Relaxed structures from a DFT study of the Σ33 (118)[1-10] symmetric tilt grain boundary in bcc Nb

They can include metastable forms and reference structures, such as a clean host or a free molecule. Learned potentials proposed many of the starting structures, and made any amorphous part.

One form of the boundary (Nb62), relaxed in r2SCAN:
62
Lattice="4.6718 0 0 2.3359 9.4884 0 0 0 25.3753" pbc="T T T"
Nb 0.618 0.144 0.005
Nb 2.916 2.444 0.42
Nb 5.217 4.744 0.824
Nb 2.916 7.044 1.227
Nb 5.29 9.344 1.642
Nb 0.599 2.155 2.048
Nb 2.895 4.463 2.463
Nb 5.213 6.757 2.85
Nb 2.918 9.073 3.266
Nb 3.009 1.875 3.663
Nb 5.31 4.2 4.064
Nb 2.764 6.479 4.48
Nb 5.111 8.809 4.855
Nb 0.846 1.585 5.351
Nb 3.194 3.916 5.632
Nb 4.854 6.256 6.24
Nb 2.476 8.477 6.397
Nb 3.504 1.507 7.168
Nb 1.168 3.647 7.168
Nb 4.532 8.477 7.938
Nb 2.154 6.256 8.095
Nb 3.814 3.916 8.704
Nb 1.49 1.585 8.984
Nb 6.568 8.809 9.481
Nb 4.243 6.479 9.856
Nb 1.697 4.2 10.271
Nb 3.999 1.875 10.672
Nb 4.09 9.073 11.069
Nb 1.794 6.757 11.485
Nb 4.113 4.463 11.873
Nb 1.737 2.155 12.287
Nb 6.39 9.344 12.693
Nb 4.092 7.044 13.108
Nb 1.791 4.744 13.511
Nb 4.092 2.444 13.915
Nb 1.718 0.144 14.33
Nb 6.409 7.334 14.736
Nb 4.113 5.026 15.15
Nb 1.794 2.731 15.538
Nb 4.09 0.415 15.954
Nb 3.999 7.613 16.351
Nb 1.697 5.289 16.752
Nb 4.243 3.009 17.167
Nb 1.896 0.68 17.542
Nb 6.161 7.903 18.039
Nb 3.814 5.572 18.319
Nb 2.154 3.232 18.928
Nb 4.532 1.011 19.085
Nb 5.84 5.841 19.855
Nb 3.504 7.982 19.855
Nb 2.476 1.011 20.626
Nb 4.854 3.232 20.783
Nb 3.194 5.572 21.391
Nb 5.518 7.903 21.672
Nb 0.44 0.68 22.168
Nb 2.764 3.009 22.543
Nb 5.31 5.289 22.959
Nb 3.009 7.613 23.36
Nb 2.918 0.415 23.757
Nb 5.213 2.731 24.173
Nb 2.895 5.026 24.56
Nb 5.271 7.334 24.975

One form of the boundary (Nb60), relaxed in r2SCAN:
60
Lattice="4.6718 0 0 2.3359 9.4884 0 0 0 24.4977" pbc="T T T"
Nb 3.688 1.426 0.617
Nb 2.336 3.958 1.395
Nb 4.672 6.198 1.395
Nb 2.336 8.357 1.395
Nb 0.984 1.426 2.173
Nb 4.92 8.612 2.906
Nb 2.53 6.293 3.12
Nb 4.909 4.041 3.172
Nb 2.909 1.802 3.791
Nb 2.73 8.921 4.435
Nb 5.007 6.535 4.76
Nb 2.685 4.311 4.947
Nb 5.104 2.074 5.401
Nb 5.096 9.201 5.972
Nb 2.746 6.843 6.38
Nb 5.057 4.595 6.666
Nb 2.752 2.348 7.027
Nb 0.427 0 7.52
Nb 5.087 7.14 8.012
Nb 2.722 4.893 8.373
Nb 5.082 2.645 8.659
Nb 2.76 0.288 9.067
Nb 2.769 7.414 9.639
Nb 5.021 5.177 10.092
Nb 2.671 2.953 10.279
Nb 0.394 0.568 10.604
Nb 5.244 7.686 11.248
Nb 4.865 3.195 11.919
Nb 2.573 5.447 11.868
Nb 2.584 0.876 12.133
Nb 3.32 8.062 12.866
Nb 4.672 1.132 13.644
Nb 2.336 3.29 13.644
Nb 4.672 5.53 13.644
Nb 6.023 8.062 14.422
Nb 2.087 0.876 15.155
Nb 4.478 3.195 15.369
Nb 2.099 5.447 15.42
Nb 4.099 7.686 16.04
Nb 4.278 0.568 16.684
Nb 2.001 2.953 17.009
Nb 4.323 5.177 17.196
Nb 1.903 7.414 17.649
Nb 1.912 0.288 18.221
Nb 4.262 2.645 18.629
Nb 1.95 4.893 18.915
Nb 4.256 7.14 19.276
Nb 4.245 0 19.768
Nb 1.92 2.348 20.261
Nb 4.286 4.595 20.622
Nb 1.926 6.843 20.908
Nb 4.248 9.201 21.316
Nb 4.239 2.074 21.887
Nb 1.987 4.311 22.341
Nb 4.337 6.535 22.528
Nb 6.614 8.921 22.853
Nb 1.763 1.802 23.497
Nb 4.435 4.041 24.116
Nb 2.142 6.293 24.168
Nb 4.423 8.612 24.382

One form of the boundary (Nb62), relaxed in r2SCAN:
62
Lattice="4.6718 0 0 2.3359 9.4884 0 0 0 25.4317" pbc="T T T"
Nb 4.672 1.891 0.268
Nb 2.336 4.159 1.095
Nb 4.672 6.305 1.452
Nb 2.336 8.62 1.468
Nb 2.336 1.549 1.722
Nb 4.672 1.183 3.133
Nb 4.672 3.89 3.133
Nb 2.336 6.207 3.133
Nb 4.672 8.525 3.133
Nb 2.336 1.549 4.545
Nb 4.672 6.305 4.814
Nb 2.336 8.62 4.798
Nb 2.336 4.159 5.171
Nb 4.672 1.891 5.998
Nb 4.672 8.91 6.372
Nb 2.336 6.576 6.525
Nb 4.672 4.4 6.943
Nb 2.336 2.122 7.535
Nb 2.336 9.219 7.941
Nb 4.672 6.844 8.203
Nb 2.336 4.623 8.639
Nb 4.672 2.39 9.139
Nb 2.336 0 9.491
Nb 2.336 7.098 9.843
Nb 4.672 4.866 10.343
Nb 2.336 2.645 10.779
Nb 4.672 0.27 11.041
Nb 4.672 7.366 11.447
Nb 2.336 5.088 12.039
Nb 4.672 2.913 12.458
Nb 2.336 0.579 12.61
Nb 2.336 7.597 12.984
Nb 4.672 5.329 13.811
Nb 4.672 0.868 14.184
Nb 2.336 3.183 14.168
Nb 4.672 7.939 14.437
Nb 2.336 0.963 15.849
Nb 4.672 3.282 15.849
Nb 2.336 5.599 15.849
Nb 2.336 8.306 15.849
Nb 4.672 7.939 17.261
Nb 4.672 0.868 17.514
Nb 2.336 3.183 17.53
Nb 4.672 5.329 17.887
Nb 2.336 7.597 18.714
Nb 2.336 0.579 19.088
Nb 4.672 2.913 19.24
Nb 2.336 5.088 19.659
Nb 4.672 7.366 20.251
Nb 4.672 0.27 20.657
Nb 2.336 2.645 20.919
Nb 4.672 4.866 21.355
Nb 2.336 7.098 21.855
Nb 2.336 0 22.207
Nb 4.672 2.39 22.559
Nb 2.336 4.623 23.059
Nb 4.672 6.844 23.495
Nb 2.336 9.219 23.757
Nb 2.336 2.122 24.163
Nb 4.672 4.4 24.755
Nb 2.336 6.576 25.173
Nb 4.672 8.91 25.326

The cleaved cell (Nb62, net moment 0.6 μB), relaxed in r2SCAN:
62
Lattice="4.6718 0 0 2.3359 9.4884 0 0 0 38.3753" pbc="T T F"
Nb 1.789 3.382 6.96
Nb 4.133 1.229 7.377
Nb 4.141 8.293 7.755
Nb 1.791 5.994 8.023
Nb 4.124 3.803 8.352
Nb 1.792 1.502 8.793
Nb 6.465 8.66 9.15
Nb 4.121 6.386 9.586
Nb 1.785 4.095 9.96
Nb 4.118 1.795 10.403
Nb 4.114 9.02 10.776
Nb 1.783 6.73 11.193
Nb 4.118 4.438 11.633
Nb 1.765 2.159 12.053
Nb 6.425 9.339 12.459
Nb 4.108 7.039 12.852
Nb 1.779 4.756 13.236
Nb 4.083 2.445 13.64
Nb 1.731 0.151 14.059
Nb 6.423 7.342 14.45
Nb 4.103 5.04 14.888
Nb 1.764 2.745 15.269
Nb 4.073 0.439 15.701
Nb 4.013 7.634 16.081
Nb 1.704 5.307 16.499
Nb 4.192 3.021 16.911
Nb 1.834 0.69 17.3
Nb 6.195 7.909 17.749
Nb 3.848 5.579 18.065
Nb 2.069 3.274 18.627
Nb 4.429 1.001 18.848
Nb 3.565 8.051 19.537
Nb 5.87 5.89 19.607
Nb 2.382 1.144 20.395
Nb 4.76 3.311 20.477
Nb 3.24 5.725 21.145
Nb 5.554 8.022 21.366
Nb 0.358 0.819 21.922
Nb 2.695 3.151 22.267
Nb 5.314 5.42 22.705
Nb 2.998 7.743 23.105
Nb 2.857 0.537 23.509
Nb 5.162 2.855 23.928
Nb 2.873 5.14 24.312
Nb 5.23 7.444 24.727
Nb 0.557 0.259 25.131
Nb 2.875 2.549 25.526
Nb 5.184 4.843 25.913
Nb 2.856 7.153 26.321
Nb 5.219 9.428 26.738
Nb 5.212 2.226 27.188
Nb 2.852 4.517 27.591
Nb 5.194 6.779 27.98
Nb 2.866 9.075 28.413
Nb 2.865 1.878 28.793
Nb 5.2 4.152 29.219
Nb 2.861 6.477 29.582
Nb 5.195 8.777 30.021
Nb 0.524 1.479 30.349
Nb 2.874 3.769 30.621
Nb 5.194 6.196 30.999
Nb 2.849 8.35 31.415
